Relaxed structures from a DFT study of an O vacancy holding one H in amorphous InGaZnO4 of low density (4.75 g/cm³)

They can include metastable forms and reference structures, such as a clean host or a free molecule. Learned potentials proposed many of the starting structures, and made any amorphous part.

A periodic cell (Ga24HIn24O95Zn24, charge +1), relaxed in r2SCAN:
168
Lattice="13.7357 0 0 0 13.7357 0 0 0 13.7357" pbc="T T T"
Ga 9.696 1.852 0.11
O 13.072 3.205 0.134
O 4.657 4.919 0.137
Ga 9.315 5.035 0.205
O 9.208 9.586 0.229
Ga 13.078 11.659 0.165
O 7.885 1.236 0.262
O 9.103 12.451 0.326
O 6.593 7.452 0.371
Zn 2.739 9.368 0.399
Ga 6.274 5.665 0.563
O 6.372 11.854 0.836
O 10.17 3.5 0.867
O 1 11.64 0.935
O 11.936 12.903 0.863
Zn 5.144 8.41 0.959
In 4.282 1.878 1.141
In 1.347 3.228 1.108
O 1.859 5.361 1.101
Zn 8.303 8.072 1.06
Zn 2.025 13.306 1.196
O 1.044 8.953 1.257
O 9.177 6.386 1.436
O 3.992 13.499 1.445
O 0.619 0.934 1.54
Ga 11.99 3.777 1.552
In 0.097 6.245 1.64
In 8.309 10.969 1.586
O 11.767 5.597 1.781
O 9.868 1.028 2.006
O 4.048 9.521 1.981
Zn 7.838 0.81 2.22
Ga 10.72 13.179 2.259
O 2.813 2.676 2.442
O 6.446 5.424 2.399
O 0.082 4.117 2.563
O 7.746 9.246 2.593
Zn 5.363 12.285 2.595
Ga 10.315 6.035 2.837
In 0.87 10.504 2.752
O 8.11 2.639 2.946
O 5.371 2.661 2.887
O 9.741 11.777 2.934
O 11.669 2.762 3.081
O 12.561 10.306 3.069
Ga 6.786 3.806 3.179
O 6.585 13.613 3.246
Zn 0.094 0.113 3.323
O 13.652 7.378 3.277
Zn 3.755 3.938 3.362
Zn 12.104 8.506 3.408
Ga 9.863 2.64 3.45
O 1.427 12.43 3.537
O 11.986 13.177 3.647
O 10.506 7.562 3.83
Ga 3.887 9.525 3.794
O 9.737 4.649 3.936
O 4.349 11.32 4.003
In 5.949 6.582 4.098
Zn 8.699 8.668 4.123
Zn 5.617 1.137 4.259
In 13.284 3.225 4.317
In 11.182 11.166 4.349
O 4.26 5.344 4.362
O 1.899 9.457 4.452
O 4.575 8.076 4.66
O 7.842 7.018 4.763
O 6.886 4.549 4.927
Ga 0.605 7.93 4.858
In 2.951 12.558 4.935
O 3.81 0.677 4.951
O 13.624 1.28 4.973
O 9.999 1.599 4.987
Zn 11.581 0.449 5.234
Ga 8.67 5.382 5.294
O 9.867 9.723 5.338
O 12.737 8.6 5.497
Zn 3.473 6.591 5.563
H 13.426 4.269 5.744
O 1.564 6.719 5.726
O 5.769 1.969 6.073
In 10.875 7.938 6.105
O 11.217 12.05 6.198
Ga 3.899 1.575 6.543
Ga 6.664 3.506 6.474
O 9.847 6.191 6.527
Zn 1.853 9.925 6.474
O 8.533 3.818 6.713
O 2.584 11.611 6.724
Zn 0.351 0.9 6.84
In 9.783 2.139 6.936
Zn 10.119 10.661 7.136
O 11.52 0.842 7.2
O 2.415 0.633 7.408
Zn 13.136 4.007 7.435
O 3.619 6.301 7.482
O 3.483 2.985 7.573
O 11.221 3.586 7.692
O 13.646 12.895 7.672
In 1.628 6.816 7.84
Ga 11.818 12.829 7.838
O 1.291 8.884 7.865
O 10.368 8.919 7.919
O 6.144 4.263 8.03
O 13.58 5.709 8.108
O 0.069 2.336 8.233
In 9.785 5.035 8.246
In 1.812 12.544 8.464
In 4.142 4.706 8.621
O 10.415 11.848 8.677
O 9.554 1.645 8.977
In 2.102 2.184 9.024
In 11.756 1.974 9.138
O 10.929 6.215 9.549
O 2.264 4.251 9.565
Ga 6.804 3.862 9.735
Ga 12.778 6.15 9.693
O 8.525 4.488 9.809
In 10.894 8.347 9.752
O 1.895 7.128 9.938
O 12.931 8.011 9.919
O 1.676 11.094 9.95
O 11.829 13.666 9.889
In 1.028 9.059 9.984
O 1.586 0.286 10.071
O 6.819 2.045 10.288
Ga 10.287 12.591 10.327
Ga 8.597 1.512 10.52
O 5.242 4.49 10.494
O 11.608 3.28 10.676
Ga 1.635 5.521 10.747
Zn 13.524 0.026 10.759
O 3.547 1.943 10.815
O 13.57 5.266 11.118
O 8.836 13.487 11.112
Zn 5.317 1.153 11.227
Zn 9.945 4.125 11.159
O 10.667 11.445 11.741
O 10.682 8.402 11.765
Ga 2.197 1.19 11.929
O 0.339 1.691 11.893
Zn 13.05 3.513 11.879
O 8.954 2.581 12.035
In 1.742 11.541 12.001
O 5.761 13.183 11.979
In 4.1 3.703 12.087
O 0.879 9.564 12.065
O 2.63 5.163 12.188
O 13.576 12.664 12.404
O 10.298 5.455 12.487
Zn 11.531 6.821 12.621
Ga 10.545 9.902 12.797
O 2.62 13.342 12.78
O 11.078 1.042 12.941
O 3.427 10.708 12.943
O 5.37 2.232 13.042
Zn 7.188 2.814 12.992
Zn 10.629 12.913 13.011
In 7.537 13.122 12.974
O 2.676 2.411 13.388
In 4.538 12.318 13.437
Ga 13.704 8.859 13.482
In 13.036 0.963 13.643
O 7.567 4.602 13.553
O 13.11 7.153 13.566
Ga 3.143 6.031 13.731
O 3.63 7.725 13.656
O 12.241 10.047 13.668

A periodic cell (Ga24HIn24O95Zn24, charge +1), relaxed in HSE06:
168
Lattice="13.7357 0 0 0 13.7357 0 0 0 13.7357" pbc="T T T"
Ga 9.696 1.852 0.117
O 13.071 3.206 0.142
O 4.65 4.937 0.125
Ga 9.311 5.035 0.205
O 9.212 9.593 0.195
Ga 13.097 11.67 0.176
O 7.891 1.225 0.254
O 9.092 12.445 0.3
O 6.595 7.437 0.359
Zn 2.731 9.381 0.429
Ga 6.27 5.659 0.567
O 6.375 11.851 0.823
O 10.176 3.504 0.853
Zn 5.127 8.398 0.898
O 11.938 12.909 0.852
Zn 8.303 8.078 1.035
O 0.978 11.684 1.012
In 4.279 1.884 1.134
In 1.349 3.24 1.101
O 1.822 5.37 1.053
Zn 2.028 13.341 1.087
O 1.023 9.016 1.263
O 9.184 6.389 1.429
O 3.999 13.514 1.407
O 0.618 0.933 1.537
Ga 11.985 3.777 1.553
In 0.078 6.239 1.635
In 8.328 10.967 1.56
O 11.766 5.589 1.806
O 9.874 1.031 2.001
O 4.058 9.483 1.984
Zn 7.847 0.814 2.224
Ga 10.734 13.191 2.254
O 2.826 2.702 2.415
O 6.418 5.415 2.406
O 0.088 4.108 2.561
O 7.779 9.26 2.572
Zn 5.375 12.283 2.589
Ga 10.305 6.038 2.841
In 0.841 10.521 2.799
O 5.375 2.648 2.892
O 8.118 2.653 2.925
O 9.743 11.791 2.91
O 11.656 2.791 3.093
O 12.547 10.289 3.133
Ga 6.784 3.8 3.182
O 6.593 13.61 3.248
Zn 0.119 0.094 3.337
O 13.682 7.383 3.259
Zn 3.777 3.928 3.374
Ga 9.855 2.664 3.467
Zn 12.114 8.478 3.451
O 11.982 13.184 3.644
O 1.377 12.385 3.677
O 10.494 7.553 3.84
Ga 3.888 9.506 3.789
O 9.721 4.661 3.942
O 4.34 11.304 3.992
In 5.942 6.565 4.11
Zn 8.685 8.662 4.123
Zn 5.622 1.119 4.275
In 13.283 3.234 4.309
In 11.15 11.182 4.344
O 4.273 5.327 4.393
O 1.9 9.435 4.468
O 4.583 8.064 4.659
O 7.82 7.011 4.769
O 6.894 4.529 4.931
Ga 0.617 7.898 4.857
O 3.825 0.641 4.984
O 13.615 1.302 4.97
O 9.989 1.619 4.995
In 2.97 12.527 4.964
Zn 11.581 0.479 5.217
Ga 8.66 5.386 5.305
O 9.863 9.721 5.336
O 12.737 8.508 5.517
Zn 3.487 6.582 5.587
H 13.411 4.292 5.716
O 1.578 6.707 5.74
O 5.778 1.954 6.092
In 10.854 7.94 6.11
O 11.203 12.04 6.192
Ga 6.67 3.495 6.48
O 9.825 6.2 6.54
Zn 1.883 9.921 6.485
Ga 3.912 1.552 6.563
O 8.533 3.812 6.72
Zn 0.347 0.901 6.84
O 2.617 11.605 6.761
In 9.787 2.147 6.942
Zn 10.095 10.665 7.139
O 11.517 0.844 7.193
O 2.415 0.629 7.419
Zn 13.137 4.011 7.439
O 3.62 6.29 7.51
O 3.497 2.962 7.588
O 11.216 3.59 7.694
O 13.643 12.89 7.668
In 1.638 6.822 7.846
Ga 11.815 12.829 7.813
O 1.314 8.88 7.879
O 10.359 8.921 7.921
O 6.141 4.255 8.028
O 13.609 5.702 8.12
O 0.067 2.336 8.233
In 9.79 5.039 8.247
In 1.802 12.547 8.467
In 4.144 4.689 8.622
O 10.42 11.865 8.669
O 9.554 1.648 8.968
In 2.099 2.177 9.016
In 11.752 1.973 9.131
O 10.949 6.221 9.527
O 2.274 4.232 9.562
Ga 6.809 3.868 9.727
Ga 12.796 6.161 9.689
In 10.902 8.338 9.734
O 8.529 4.495 9.798
O 1.881 7.122 9.941
O 12.933 8.021 9.906
O 1.683 11.091 9.943
O 11.829 13.685 9.892
In 1.033 9.053 9.986
O 1.578 0.296 10.063
O 6.824 2.051 10.278
Ga 10.292 12.607 10.314
Ga 8.596 1.514 10.51
O 5.244 4.48 10.488
O 11.604 3.268 10.669
Ga 1.641 5.506 10.732
Zn 13.521 0.018 10.778
O 3.542 1.942 10.821
O 13.579 5.26 11.105
O 8.835 13.492 11.095
Zn 5.318 1.157 11.214
Zn 9.945 4.124 11.164
O 10.684 8.428 11.738
O 10.672 11.468 11.728
Ga 2.192 1.194 11.924
O 0.334 1.678 11.913
Zn 13.043 3.51 11.874
O 8.951 2.576 12.027
In 1.756 11.528 11.978
O 5.769 13.187 11.979
In 4.105 3.701 12.082
O 0.879 9.563 12.063
O 2.645 5.155 12.165
O 13.611 12.64 12.407
O 10.287 5.467 12.49
Zn 11.499 6.855 12.63
Ga 10.552 9.924 12.774
O 2.622 13.338 12.757
O 11.083 1.05 12.957
O 5.364 2.244 13.045
Zn 7.193 2.808 12.998
O 3.417 10.73 12.964
Zn 10.631 12.92 13.014
In 7.541 13.125 12.959
O 2.669 2.406 13.389
In 4.555 12.319 13.428
Ga 13.698 8.876 13.489
O 7.565 4.594 13.573
O 13.079 7.181 13.591
O 3.592 7.731 13.634
In 13.031 0.979 13.658
Ga 3.129 6.032 13.705
O 12.242 10.072 13.655

A periodic cell (Ga24HIn24O95Zn24, net moment 1 μB), relaxed in r2SCAN:
168
Lattice="13.7357 0 0 0 13.7357 0 0 0 13.7357" pbc="T T T"
Ga 3.131 6.037 -0.001
Ga 9.733 1.878 0.092
O 13.083 3.234 0.133
O 4.659 4.936 0.09
O 7.918 1.263 0.232
Ga 9.335 5.045 0.18
O 9.209 9.603 0.161
Ga 13.103 11.672 0.186
O 6.62 7.448 0.282
O 9.132 12.484 0.312
Zn 2.757 9.387 0.441
Ga 6.279 5.672 0.514
O 10.213 3.528 0.841
O 6.417 11.904 0.779
Zn 5.203 8.456 0.866
O 1.03 11.592 0.927
O 11.962 12.91 0.894
Zn 8.32 8.081 0.986
In 4.263 1.889 1.118
In 1.335 3.24 1.126
O 1.872 5.376 1.138
O 1.058 8.906 1.295
O 9.172 6.396 1.407
O 4.023 13.517 1.437
O 0.628 0.957 1.539
In 8.328 10.987 1.53
Zn 2.042 13.252 1.456
Ga 12.029 3.807 1.585
In 0.119 6.291 1.693
O 11.774 5.63 1.806
O 4.193 9.639 1.88
O 9.899 1.066 1.987
Zn 7.877 0.881 2.19
Ga 10.73 13.212 2.266
O 2.812 2.685 2.441
O 6.405 5.425 2.356
O 7.723 9.265 2.502
Zn 5.478 12.354 2.541
O 0.081 4.138 2.6
Ga 10.303 6.084 2.825
In 0.916 10.474 2.793
O 5.344 2.669 2.888
O 8.135 2.731 2.852
O 9.755 11.782 2.901
O 11.673 2.813 3.12
Ga 6.754 3.81 3.147
O 6.658 13.693 3.229
Zn 0.088 0.183 3.341
Zn 3.733 3.978 3.341
O 12.652 10.279 3.329
Ga 9.863 2.71 3.438
O 13.733 7.368 3.387
O 1.5 12.563 3.392
Zn 12.187 8.484 3.657
Ga 4.067 9.667 3.703
O 11.969 13.2 3.68
O 10.465 7.622 3.795
O 9.725 4.696 3.939
In 5.91 6.61 4.025
Zn 8.664 8.693 4.032
O 4.64 11.416 3.996
Zn 5.549 1.093 4.237
O 4.159 5.445 4.299
O 2.283 9.974 4.312
In 13.252 3.357 4.445
In 11.127 11.205 4.37
O 4.648 8.16 4.583
O 7.815 7.023 4.665
O 9.957 1.617 4.942
O 6.819 4.544 4.91
In 2.974 12.34 4.888
O 3.796 0.534 4.96
O 13.605 1.309 4.985
Zn 11.636 0.629 5.178
Ga 8.571 5.37 5.249
Ga 0.066 6.917 5.166
H 13.516 5.331 5.347
O 9.755 9.744 5.334
Zn 3.431 6.763 5.471
O 12.529 8.119 5.72
O 1.679 7.487 5.794
O 5.709 1.94 6.047
In 10.558 7.92 6.156
Zn 1.851 9.651 6.263
O 11.235 11.896 6.269
Ga 3.842 1.487 6.514
Ga 6.614 3.461 6.453
O 9.597 6.168 6.578
O 8.471 3.735 6.688
O 2.481 11.47 6.687
Zn 0.394 0.876 6.822
In 9.746 2.103 6.909
O 11.452 0.808 7.164
Zn 10.054 10.645 7.193
O 2.385 0.571 7.408
Zn 13.153 3.999 7.371
O 3.555 6.228 7.374
O 3.444 2.92 7.543
O 11.222 3.586 7.617
O 13.613 12.924 7.699
Ga 11.793 12.81 7.812
In 1.698 6.977 7.902
O 6.107 4.243 8.006
O 13.684 5.712 8.014
O 10.114 8.905 7.991
O 1.381 9.03 7.99
O 0.056 2.334 8.203
In 9.737 4.962 8.233
In 1.782 12.435 8.407
In 4.092 4.66 8.56
O 10.388 11.871 8.702
O 9.55 1.694 8.971
In 2.086 2.139 9.021
In 11.761 1.975 9.096
O 10.953 6.188 9.438
O 2.263 4.221 9.58
Ga 12.804 6.144 9.581
Ga 6.768 3.868 9.72
In 10.876 8.305 9.736
O 8.489 4.502 9.817
O 12.924 8.004 9.826
O 11.825 13.697 9.902
O 1.902 7.148 9.999
In 0.999 9.101 10.039
O 1.604 11.146 10.017
O 1.59 0.278 10.052
O 6.817 2.059 10.294
Ga 10.304 12.617 10.347
Ga 8.6 1.532 10.514
O 5.202 4.502 10.458
O 11.609 3.287 10.636
Zn 13.542 0.014 10.732
Ga 1.624 5.51 10.74
O 3.552 1.945 10.807
Zn 9.954 4.133 11.14
O 13.542 5.274 11.05
O 8.839 13.508 11.105
Zn 5.309 1.154 11.227
O 10.708 11.461 11.748
O 10.768 8.398 11.761
Ga 2.202 1.189 11.922
O 0.348 1.712 11.872
Zn 13.045 3.514 11.858
O 8.979 2.6 12.021
O 5.774 13.191 11.962
In 4.075 3.71 12.064
O 0.851 9.587 12.104
In 1.746 11.569 12.05
O 2.583 5.156 12.207
O 10.297 5.488 12.448
O 13.57 12.703 12.432
Zn 11.598 6.788 12.607
O 2.666 13.352 12.744
Ga 10.592 9.904 12.781
O 11.114 1.051 12.938
O 3.441 10.702 12.939
O 5.373 2.252 13.03
Zn 7.195 2.824 12.971
Zn 10.677 12.922 13.026
In 7.553 13.148 12.959
O 2.67 2.43 13.381
In 4.53 12.338 13.422
O 7.585 4.612 13.523
Ga 13.712 8.862 13.527
In 13.078 0.972 13.632
O 13.15 7.141 13.578
O 3.628 7.731 13.681
O 12.248 10.056 13.724

A periodic cell (Ga24HIn24O95Zn24, net moment 1 μB), relaxed in HSE06:
168
Lattice="13.7357 0 0 0 13.7357 0 0 0 13.7357" pbc="T T T"
Ga 9.737 1.87 0.104
O 13.086 3.225 0.139
O 4.649 4.954 0.08
O 9.214 9.605 0.136
O 7.926 1.249 0.233
Ga 9.326 5.039 0.186
Ga 13.124 11.674 0.181
O 6.614 7.435 0.276
O 9.126 12.47 0.287
Zn 2.739 9.393 0.449
Ga 6.271 5.666 0.522
O 10.216 3.526 0.83
Zn 5.171 8.447 0.796
O 6.419 11.903 0.77
O 11.97 12.901 0.885
Zn 8.315 8.084 0.967
O 1.021 11.599 0.976
In 4.249 1.889 1.111
In 1.336 3.254 1.117
O 1.83 5.389 1.089
O 1.032 8.929 1.299
O 9.177 6.397 1.402
O 4.016 13.525 1.414
O 0.623 0.948 1.547
In 8.347 10.981 1.508
Zn 2.041 13.244 1.508
Ga 12.024 3.803 1.579
In 0.096 6.293 1.685
O 11.769 5.62 1.813
O 4.182 9.596 1.878
O 9.906 1.054 1.985
Zn 7.894 0.882 2.203
Ga 10.745 13.209 2.258
O 2.819 2.709 2.416
O 6.379 5.417 2.366
O 7.754 9.277 2.486
Zn 5.494 12.351 2.535
O 0.081 4.129 2.59
O 8.144 2.742 2.846
Ga 10.299 6.089 2.824
In 0.901 10.476 2.816
O 5.348 2.661 2.89
O 9.768 11.778 2.88
O 11.659 2.835 3.124
Ga 6.755 3.805 3.151
O 6.666 13.69 3.234
Zn 0.088 0.174 3.36
Zn 3.758 3.965 3.352
O 13.72 7.329 3.396
O 12.654 10.268 3.384
O 1.508 12.561 3.43
Ga 9.858 2.74 3.464
Zn 12.193 8.465 3.689
Ga 4.057 9.651 3.694
O 11.962 13.197 3.681
O 10.454 7.618 3.798
O 9.713 4.713 3.947
In 5.899 6.596 4.037
Zn 8.653 8.686 4.034
O 4.63 11.401 3.977
Zn 5.565 1.083 4.257
O 4.168 5.432 4.326
O 2.279 9.965 4.311
In 13.256 3.351 4.425
In 11.112 11.208 4.367
O 4.65 8.151 4.578
O 7.79 7.019 4.674
O 6.829 4.526 4.913
In 2.995 12.328 4.898
O 3.817 0.512 4.986
O 13.591 1.319 4.986
O 9.95 1.644 4.958
Zn 11.619 0.638 5.171
Ga 0.072 6.892 5.177
Ga 8.563 5.38 5.26
O 9.754 9.739 5.336
H 13.53 5.301 5.369
Zn 3.439 6.759 5.491
O 12.514 8.069 5.732
O 1.678 7.465 5.807
O 5.723 1.93 6.068
In 10.549 7.926 6.164
Zn 1.861 9.662 6.277
O 11.203 11.911 6.254
Ga 3.855 1.472 6.531
Ga 6.625 3.454 6.461
O 9.579 6.184 6.59
O 8.476 3.738 6.698
O 2.492 11.483 6.694
Zn 0.38 0.886 6.831
In 9.755 2.12 6.922
O 11.452 0.818 7.167
Zn 10.022 10.66 7.191
O 2.382 0.576 7.41
Zn 13.154 4.012 7.394
O 3.566 6.229 7.399
O 3.462 2.904 7.557
O 11.216 3.596 7.634
O 13.606 12.913 7.682
Ga 11.787 12.814 7.791
In 1.716 6.981 7.909
O 6.108 4.237 8.006
O 13.702 5.726 8.021
O 10.123 8.916 7.992
O 1.396 9.022 8
O 0.051 2.341 8.211
In 9.745 4.981 8.236
In 1.772 12.447 8.401
In 4.101 4.649 8.558
O 10.393 11.888 8.694
O 9.549 1.688 8.967
In 2.086 2.139 9.013
In 11.753 1.975 9.098
O 10.974 6.205 9.419
O 2.271 4.216 9.557
Ga 12.825 6.167 9.582
Ga 6.776 3.873 9.715
In 10.886 8.308 9.722
O 8.498 4.505 9.805
O 12.927 8.023 9.833
O 11.828 13.713 9.906
O 1.58 0.292 10.028
O 1.89 7.146 10
In 1.008 9.101 10.04
O 1.616 11.146 10
O 6.822 2.064 10.286
Ga 10.308 12.632 10.335
Ga 8.597 1.529 10.509
O 5.207 4.495 10.453
O 11.604 3.273 10.64
Zn 13.545 0.014 10.746
Ga 1.634 5.498 10.72
O 3.548 1.953 10.811
O 13.558 5.261 11.028
O 8.84 13.508 11.096
Zn 5.308 1.155 11.216
Zn 9.951 4.126 11.151
O 10.749 8.422 11.734
O 10.715 11.48 11.734
Ga 2.207 1.193 11.922
O 0.355 1.699 11.889
Zn 13.045 3.508 11.853
O 8.974 2.588 12.018
In 1.772 11.566 12.02
O 5.786 13.196 11.965
In 4.088 3.71 12.062
O 0.862 9.593 12.103
O 2.598 5.141 12.181
O 13.61 12.693 12.436
O 10.278 5.493 12.455
Zn 11.547 6.827 12.62
O 2.701 13.342 12.678
Ga 10.592 9.924 12.758
O 11.127 1.053 12.963
O 5.367 2.26 13.038
Zn 7.2 2.812 12.986
O 3.439 10.717 12.954
Zn 10.681 12.926 13.029
In 7.555 13.146 12.955
O 2.666 2.428 13.384
In 4.532 12.35 13.409
O 7.577 4.599 13.549
Ga 13.707 8.871 13.521
In 13.089 0.972 13.643
O 13.111 7.165 13.592
O 3.589 7.734 13.64
Ga 3.113 6.037 13.705
O 12.252 10.073 13.697

A periodic cell (Ga24HIn24O95Zn24, charge -1), relaxed in r2SCAN:
168
Lattice="13.7357 0 0 0 13.7357 0 0 0 13.7357" pbc="T T T"
Ga 3.126 6.026 0.037
O 3.641 7.717 0.009
Ga 9.71 1.867 0.087
O 13.06 3.22 0.14
O 4.658 4.926 0.092
O 7.89 1.259 0.222
Ga 9.339 5.037 0.182
O 9.197 9.593 0.15
Ga 13.089 11.671 0.169
O 6.631 7.447 0.27
O 9.12 12.464 0.301
Zn 2.792 9.404 0.442
Ga 6.276 5.671 0.501
O 10.198 3.511 0.832
O 6.415 11.908 0.781
Zn 5.232 8.465 0.878
O 1.019 11.626 0.899
O 11.943 12.9 0.886
Zn 8.334 8.067 0.991
In 4.254 1.923 1.12
In 1.3 3.199 1.172
O 1.882 5.335 1.174
O 1.096 8.969 1.276
O 9.162 6.379 1.42
Zn 2.035 13.279 1.435
O 4.027 13.542 1.434
O 0.612 0.968 1.524
In 8.322 10.972 1.529
Ga 12.015 3.764 1.613
In 0.097 6.203 1.707
O 11.748 5.599 1.801
O 4.251 9.693 1.861
O 9.861 1.037 1.97
Zn 7.855 0.89 2.185
O 6.402 5.431 2.344
Ga 10.711 13.198 2.264
O 2.812 2.696 2.464
O 7.75 9.243 2.515
Zn 5.485 12.38 2.537
O 0.026 4.107 2.625
O 8.123 2.748 2.826
Ga 10.296 6.064 2.835
In 0.923 10.507 2.774
O 5.327 2.692 2.898
O 9.751 11.753 2.9
O 11.641 2.749 3.115
Ga 6.743 3.821 3.149
O 6.643 13.725 3.243
Zn 0.086 0.211 3.35
Zn 3.699 4.028 3.347
O 0.097 7.417 3.311
Ga 9.84 2.701 3.443
O 12.679 10.249 3.369
O 1.501 12.598 3.358
Zn 12.249 8.436 3.686
Ga 4.103 9.715 3.688
O 11.942 13.188 3.675
O 10.503 7.599 3.796
O 9.71 4.683 3.95
In 5.921 6.638 3.994
Zn 8.714 8.679 4.044
O 4.691 11.453 4.014
Zn 5.51 1.113 4.24
O 4.147 5.511 4.283
O 2.333 10.088 4.262
In 11.149 11.205 4.369
In 13.131 3.418 4.568
O 7.828 7.015 4.646
O 4.706 8.214 4.567
O 9.91 1.602 4.941
O 6.797 4.554 4.909
In 2.964 12.33 4.861
O 3.771 0.534 4.972
O 13.592 1.272 4.974
Zn 11.645 0.689 5.141
Ga 0.353 6.934 5.063
Ga 8.558 5.364 5.258
H 0.756 5.458 5.266
O 9.832 9.69 5.343
Zn 3.481 6.837 5.499
O 12.634 7.9 5.68
O 1.83 7.783 5.799
O 5.673 1.954 6.055
In 10.663 7.851 6.146
Zn 1.878 9.707 6.323
O 11.321 11.81 6.293
Ga 3.803 1.493 6.524
Ga 6.58 3.473 6.455
O 9.576 6.17 6.588
O 8.437 3.731 6.689
O 2.492 11.494 6.7
Zn 0.358 0.896 6.815
In 9.726 2.096 6.913
O 11.423 0.794 7.142
Zn 13.088 3.979 7.122
Zn 10.126 10.586 7.206
O 2.366 0.577 7.429
O 3.47 6.229 7.373
O 3.407 2.932 7.548
O 11.159 3.57 7.663
O 13.604 12.948 7.74
Ga 11.783 12.814 7.804
In 1.6 7.008 7.866
O 6.069 4.264 8.005
O 13.671 5.641 8.004
O 10.21 8.845 7.98
O 1.241 9.058 8.029
O 0.018 2.345 8.206
In 9.696 4.952 8.239
In 1.768 12.449 8.428
In 4.045 4.674 8.562
O 10.365 11.871 8.689
O 9.525 1.665 8.969
In 2.029 2.154 9.017
In 11.759 1.998 9.086
O 10.932 6.138 9.46
O 2.27 4.199 9.645
Ga 12.786 6.051 9.56
Ga 6.731 3.87 9.719
O 8.45 4.505 9.829
In 10.902 8.251 9.755
O 12.931 7.91 9.878
O 11.796 13.706 9.899
O 1.916 7.141 9.97
O 1.628 11.14 10.029
O 1.578 0.282 10.073
In 0.978 9.082 10.07
O 6.792 2.058 10.287
Ga 10.285 12.618 10.334
Ga 8.578 1.528 10.509
O 5.174 4.513 10.459
Zn 13.517 0.022 10.717
O 11.585 3.271 10.665
Ga 1.612 5.528 10.747
O 3.537 1.939 10.816
Zn 9.937 4.136 11.14
O 13.536 5.253 11.069
O 8.815 13.498 11.102
Zn 5.289 1.159 11.235
O 10.69 11.448 11.733
O 10.771 8.379 11.776
Ga 2.183 1.189 11.924
O 0.329 1.707 11.875
Zn 13.031 3.502 11.869
O 8.956 2.595 12.015
O 5.758 13.191 11.963
In 4.032 3.716 12.054
O 0.83 9.588 12.112
In 1.733 11.574 12.057
O 2.575 5.198 12.221
O 13.542 12.698 12.411
O 10.298 5.492 12.451
Zn 11.634 6.764 12.601
Ga 10.589 9.894 12.778
O 2.644 13.357 12.766
O 11.087 1.037 12.931
O 3.447 10.708 12.921
O 5.354 2.268 13.026
Zn 7.178 2.829 12.962
Zn 10.662 12.908 13.015
In 7.542 13.142 12.955
O 2.646 2.438 13.39
In 4.518 12.35 13.431
O 7.586 4.617 13.509
In 13.051 0.967 13.625
O 13.164 7.131 13.607
Ga 13.718 8.856 13.553
O 12.241 10.048 13.729
